Relaxed structures: MgCu2F8

In MgCu2F8, one Cu atom in 8 was replaced by Zn or Au. All runs used one cell of 44 atoms, in which the atoms and the lattice relaxed.

MgCu2F8 (I422), relaxed in HSE06 (our DFT code):
{"group": "I422", "cell": {"a": 5.223, "c": 9.54}, "sites": [["Cu", "4d", 0, 0.5, 0.25], ["F", "16k", 0.1544, 0.3141, 0.8772], ["Mg", "2a", 0, 0, 0]]}

MgCu2F8 (I422), relaxed in PBEsol (our DFT code):
{"group": "I422", "cell": {"a": 5.178, "c": 9.498}, "sites": [["Cu", "4d", 0, 0.5, 0.25], ["F", "16k", 0.1605, 0.3132, 0.8787], ["Mg", "2a", 0, 0, 0]]}

MgCu2F8 (I422), relaxed in r2SCAN (our DFT code):
{"group": "I422", "cell": {"a": 5.147, "c": 9.484}, "sites": [["Cu", "4d", 0, 0.5, 0.25], ["F", "16k", 0.1611, 0.3131, 0.8786], ["Mg", "2a", 0, 0, 0]]}

MgCu2F8 (I422), relaxed in r2SCAN+D3(BJ) (our DFT code):
{"group": "I422", "cell": {"a": 5.117, "c": 9.457}, "sites": [["Cu", "4d", 0, 0.5, 0.25], ["F", "16k", 0.1631, 0.3131, 0.8788], ["Mg", "2a", 0, 0, 0]]}

MgCu2F8 (I422), relaxed in r2SCANh (our DFT code):
{"group": "I422", "cell": {"a": 5.135, "c": 9.464}, "sites": [["Cu", "4d", 0, 0.5, 0.25], ["F", "16k", 0.1601, 0.3135, 0.8781], ["Mg", "2a", 0, 0, 0]]}

MgCu2F8 (I422), relaxed in PBEsol+U (SIESTA):
{"group": "I422", "cell": {"a": 5.11, "c": 9.554}, "sites": [["Cu", "4d", 0, 0.5, 0.25], ["F", "16k", 0.1705, 0.3127, 0.8789], ["Mg", "2a", 0, 0, 0]]}

Zn substituting for Cu in MgCu2F8 (I422), 1 in 8, spin-polarized, relaxed in HSE06 (our DFT code):
{"group": "I222", "cell": {"a": 7.367, "b": 7.428, "c": 19.135}, "sites": [["Cu", "2a", 0, 0, 0], ["Cu", "2b", 0, 0.5, 0.5], ["Cu", "2d", 0, 0.5, 0], ["Cu", "4i", 0, 0, 0.2499], ["Cu", "4j", 0, 0.5, 0.2483], ["F", "8k", 0.0156, 0.3307, 0.6884], ["F", "8k", 0.016, 0.3302, 0.1849], ["F", "8k", 0.0171, 0.1697, 0.0633], ["F", "8k", 0.0266, 0.1776, 0.5651], ["F", "8k", 0.1702, 0.0158, 0.1863], ["F", "8k", 0.1704, 0.0161, 0.6867], ["F", "8k", 0.1706, 0.489, 0.5636], ["F", "8k", 0.1716, 0.4868, 0.063], ["Mg", "8k", 0.2493, 0.2464, 0.1255], ["Zn", "2c", 0, 0, 0.5]]}

Zn substituting for Cu in MgCu2F8 (I422), 1 in 8, spin-polarized, relaxed in PBEsol (our DFT code):
{"group": "I222", "cell": {"a": 7.296, "b": 7.373, "c": 19.071}, "sites": [["Cu", "2a", 0, 0, 0], ["Cu", "2b", 0, 0.5, 0.5], ["Cu", "2d", 0, 0.5, 0], ["Cu", "4i", 0, 0, 0.2495], ["Cu", "4j", 0, 0.5, 0.2479], ["F", "8k", 0.0129, 0.3275, 0.688], ["F", "8k", 0.0133, 0.3269, 0.1838], ["F", "8k", 0.0147, 0.1732, 0.064], ["F", "8k", 0.0278, 0.1822, 0.5659], ["F", "8k", 0.1737, 0.0132, 0.1853], ["F", "8k", 0.1738, 0.4922, 0.5643], ["F", "8k", 0.1741, 0.0136, 0.6864], ["F", "8k", 0.1753, 0.4902, 0.0636], ["Mg", "8k", 0.2499, 0.252, 0.6256], ["Zn", "2c", 0, 0, 0.5]]}

Zn substituting for Cu in MgCu2F8 (I422), 1 in 8, spin-polarized, relaxed in r2SCAN (our DFT code):
{"group": "I222", "cell": {"a": 7.25, "b": 7.32, "c": 19.029}, "sites": [["Cu", "2a", 0, 0, 0], ["Cu", "2b", 0, 0.5, 0.5], ["Cu", "2d", 0, 0.5, 0], ["Cu", "4i", 0, 0, 0.25], ["Cu", "4j", 0, 0.5, 0.2481], ["F", "8k", 0.0126, 0.3268, 0.6879], ["F", "8k", 0.0128, 0.3265, 0.1841], ["F", "8k", 0.0141, 0.1737, 0.0639], ["F", "8k", 0.023, 0.1816, 0.5658], ["F", "8k", 0.1741, 0.0127, 0.1857], ["F", "8k", 0.1744, 0.0135, 0.686], ["F", "8k", 0.1745, 0.4919, 0.5642], ["F", "8k", 0.1761, 0.4895, 0.0635], ["Mg", "8k", 0.2498, 0.2529, 0.6255], ["Zn", "2c", 0, 0, 0.5]]}

Zn substituting for Cu in MgCu2F8 (I422), 1 in 8, spin-polarized, relaxed in r2SCAN+D3(BJ) (our DFT code):
{"group": "I222", "cell": {"a": 7.205, "b": 7.278, "c": 18.973}, "sites": [["Cu", "2a", 0, 0, 0], ["Cu", "2b", 0, 0.5, 0.5], ["Cu", "2d", 0, 0.5, 0], ["Cu", "4i", 0, 0, 0.2501], ["Cu", "4j", 0, 0.5, 0.2481], ["F", "8k", 0.0117, 0.3258, 0.6878], ["F", "8k", 0.0117, 0.3255, 0.1839], ["F", "8k", 0.0132, 0.1747, 0.0641], ["F", "8k", 0.0209, 0.1825, 0.566], ["F", "8k", 0.1751, 0.0116, 0.1857], ["F", "8k", 0.1754, 0.0126, 0.6857], ["F", "8k", 0.1756, 0.4925, 0.5644], ["F", "8k", 0.1773, 0.4902, 0.0636], ["Mg", "8k", 0.2496, 0.2531, 0.6255], ["Zn", "2c", 0, 0, 0.5]]}

Zn substituting for Cu in MgCu2F8 (I422), 1 in 8, spin-polarized, relaxed in r2SCANh (our DFT code):
{"group": "I222", "cell": {"a": 7.233, "b": 7.303, "c": 18.98}, "sites": [["Cu", "2a", 0, 0, 0], ["Cu", "2b", 0, 0.5, 0.5], ["Cu", "2d", 0, 0.5, 0], ["Cu", "4i", 0, 0, 0.2502], ["Cu", "4j", 0, 0.5, 0.2481], ["F", "8k", 0.0131, 0.3272, 0.1844], ["F", "8k", 0.0131, 0.3275, 0.688], ["F", "8k", 0.0145, 0.173, 0.0637], ["F", "8k", 0.0214, 0.1805, 0.5656], ["F", "8k", 0.1734, 0.0129, 0.1862], ["F", "8k", 0.1737, 0.0141, 0.686], ["F", "8k", 0.1739, 0.4906, 0.5641], ["F", "8k", 0.1754, 0.4887, 0.0633], ["Mg", "8k", 0.2497, 0.2536, 0.6254], ["Zn", "2c", 0, 0, 0.5]]}

Zn substituting for Cu in MgCu2F8 (I422), 1 in 8, spin-polarized, relaxed in PBEsol+U (SIESTA):
{"group": "I222", "cell": {"a": 7.182, "b": 7.269, "c": 19.181}, "sites": [["Cu", "2a", 0, 0, 0], ["Cu", "2b", 0, 0.5, 0.5], ["Cu", "2d", 0, 0.5, 0], ["Cu", "4i", 0, 0, 0.25], ["Cu", "4j", 0, 0.5, 0.2477], ["F", "8k", 0.0078, 0.3218, 0.6882], ["F", "8k", 0.0078, 0.3214, 0.1836], ["F", "8k", 0.0095, 0.1789, 0.064], ["F", "8k", 0.0167, 0.1884, 0.5664], ["F", "8k", 0.1792, 0.0083, 0.1857], ["F", "8k", 0.1796, 0.0096, 0.6857], ["F", "8k", 0.1801, 0.4964, 0.5643], ["F", "8k", 0.1823, 0.4927, 0.0635], ["Mg", "8k", 0.2492, 0.2527, 0.6255], ["Zn", "2c", 0, 0, 0.5]]}

Au substituting for Cu in MgCu2F8 (I422), 1 in 8, relaxed in HSE06 (our DFT code):
{"group": "I222", "cell": {"a": 7.412, "b": 7.499, "c": 19.19}, "sites": [["Au", "2a", 0, 0, 0], ["Cu", "2b", 0, 0.5, 0.5], ["Cu", "2c", 0, 0, 0.5], ["Cu", "2d", 0, 0.5, 0], ["Cu", "4i", 0, 0, 0.25], ["Cu", "4j", 0, 0.5, 0.253], ["F", "8k", 0.0153, 0.1848, 0.0692], ["F", "8k", 0.0167, 0.3308, 0.6841], ["F", "8k", 0.0168, 0.1677, 0.5633], ["F", "8k", 0.0173, 0.3326, 0.1899], ["F", "8k", 0.1672, 0.4804, 0.5641], ["F", "8k", 0.1691, 0.0163, 0.6865], ["F", "8k", 0.1694, 0.018, 0.1868], ["F", "8k", 0.1703, 0.487, 0.0632], ["Mg", "8k", 0.2476, 0.2433, 0.626]]}

Au substituting for Cu in MgCu2F8 (I422), 1 in 8, relaxed in PBEsol (our DFT code):
{"group": "I222", "cell": {"a": 7.345, "b": 7.431, "c": 19.096}, "sites": [["Au", "2a", 0, 0, 0], ["Cu", "2b", 0, 0.5, 0.5], ["Cu", "2c", 0, 0, 0.5], ["Cu", "2d", 0, 0.5, 0], ["Cu", "4i", 0, 0, 0.2494], ["Cu", "4j", 0, 0.5, 0.2529], ["F", "8k", 0.0123, 0.1882, 0.0698], ["F", "8k", 0.0134, 0.3271, 0.6835], ["F", "8k", 0.0142, 0.1713, 0.5641], ["F", "8k", 0.0151, 0.3291, 0.1889], ["F", "8k", 0.1701, 0.4834, 0.5651], ["F", "8k", 0.1725, 0.0128, 0.6863], ["F", "8k", 0.173, 0.0162, 0.1855], ["F", "8k", 0.174, 0.4893, 0.064], ["Mg", "8k", 0.2476, 0.2432, 0.6262]]}

Au substituting for Cu in MgCu2F8 (I422), 1 in 8, relaxed in r2SCAN (our DFT code):
{"group": "I222", "cell": {"a": 7.307, "b": 7.388, "c": 19.075}, "sites": [["Au", "2c", 0, 0, 0.5], ["Cu", "2a", 0, 0, 0], ["Cu", "2b", 0, 0.5, 0.5], ["Cu", "2d", 0, 0.5, 0], ["Cu", "4i", 0, 0, 0.2505], ["Cu", "4j", 0, 0.5, 0.247], ["F", "8k", 0.0125, 0.189, 0.57], ["F", "8k", 0.0131, 0.3268, 0.1835], ["F", "8k", 0.0139, 0.1716, 0.064], ["F", "8k", 0.015, 0.3288, 0.6892], ["F", "8k", 0.1701, 0.4834, 0.0651], ["F", "8k", 0.1727, 0.0127, 0.1863], ["F", "8k", 0.1733, 0.0158, 0.6856], ["F", "8k", 0.1743, 0.4897, 0.5639], ["Mg", "8k", 0.2475, 0.2433, 0.1262]]}

Au substituting for Cu in MgCu2F8 (I422), 1 in 8, relaxed in r2SCAN+D3(BJ) (our DFT code):
{"group": "I222", "cell": {"a": 7.265, "b": 7.342, "c": 19.023}, "sites": [["Au", "2c", 0, 0, 0.5], ["Cu", "2a", 0, 0, 0], ["Cu", "2b", 0, 0.5, 0.5], ["Cu", "2d", 0, 0.5, 0], ["Cu", "4i", 0, 0, 0.2505], ["Cu", "4j", 0, 0.5, 0.2469], ["F", "8k", 0.0116, 0.1899, 0.5702], ["F", "8k", 0.0119, 0.3258, 0.1834], ["F", "8k", 0.0128, 0.1725, 0.0641], ["F", "8k", 0.0141, 0.3278, 0.6891], ["F", "8k", 0.1708, 0.4844, 0.0653], ["F", "8k", 0.1736, 0.0116, 0.1862], ["F", "8k", 0.1742, 0.0148, 0.6855], ["F", "8k", 0.1753, 0.4905, 0.564], ["Mg", "8k", 0.2473, 0.2434, 0.1262]]}

Au substituting for Cu in MgCu2F8 (I422), 1 in 8, relaxed in r2SCANh (our DFT code):
{"group": "I222", "cell": {"a": 7.292, "b": 7.37, "c": 19.036}, "sites": [["Au", "2c", 0, 0, 0.5], ["Cu", "2a", 0, 0, 0], ["Cu", "2b", 0, 0.5, 0.5], ["Cu", "2d", 0, 0.5, 0], ["Cu", "4i", 0, 0, 0.2504], ["Cu", "4j", 0, 0.5, 0.2469], ["F", "8k", 0.0129, 0.1884, 0.5699], ["F", "8k", 0.0135, 0.3276, 0.1837], ["F", "8k", 0.0141, 0.1708, 0.0637], ["F", "8k", 0.0153, 0.3295, 0.6895], ["F", "8k", 0.1694, 0.4829, 0.0649], ["F", "8k", 0.1719, 0.0133, 0.1865], ["F", "8k", 0.1725, 0.0159, 0.686], ["F", "8k", 0.1735, 0.4894, 0.5637], ["Mg", "8k", 0.2474, 0.2436, 0.126]]}

Au substituting for Cu in MgCu2F8 (I422), 1 in 8, relaxed in PBEsol+U (SIESTA):
{"group": "I222", "cell": {"a": 7.262, "b": 7.332, "c": 19.187}, "sites": [["Au", "2a", 0, 0, 0], ["Cu", "2b", 0, 0.5, 0.5], ["Cu", "2c", 0, 0, 0.5], ["Cu", "2d", 0, 0.5, 0], ["Cu", "4i", 0, 0, 0.2487], ["Cu", "4j", 0, 0.5, 0.2526], ["F", "8k", 0.0083, 0.3217, 0.6837], ["F", "8k", 0.0083, 0.1941, 0.0699], ["F", "8k", 0.009, 0.1765, 0.5642], ["F", "8k", 0.011, 0.3237, 0.1885], ["F", "8k", 0.1737, 0.4877, 0.5658], ["F", "8k", 0.1775, 0.008, 0.6868], ["F", "8k", 0.178, 0.0118, 0.1846], ["F", "8k", 0.1795, 0.4933, 0.064], ["Mg", "8k", 0.2468, 0.2437, 0.6262]]}
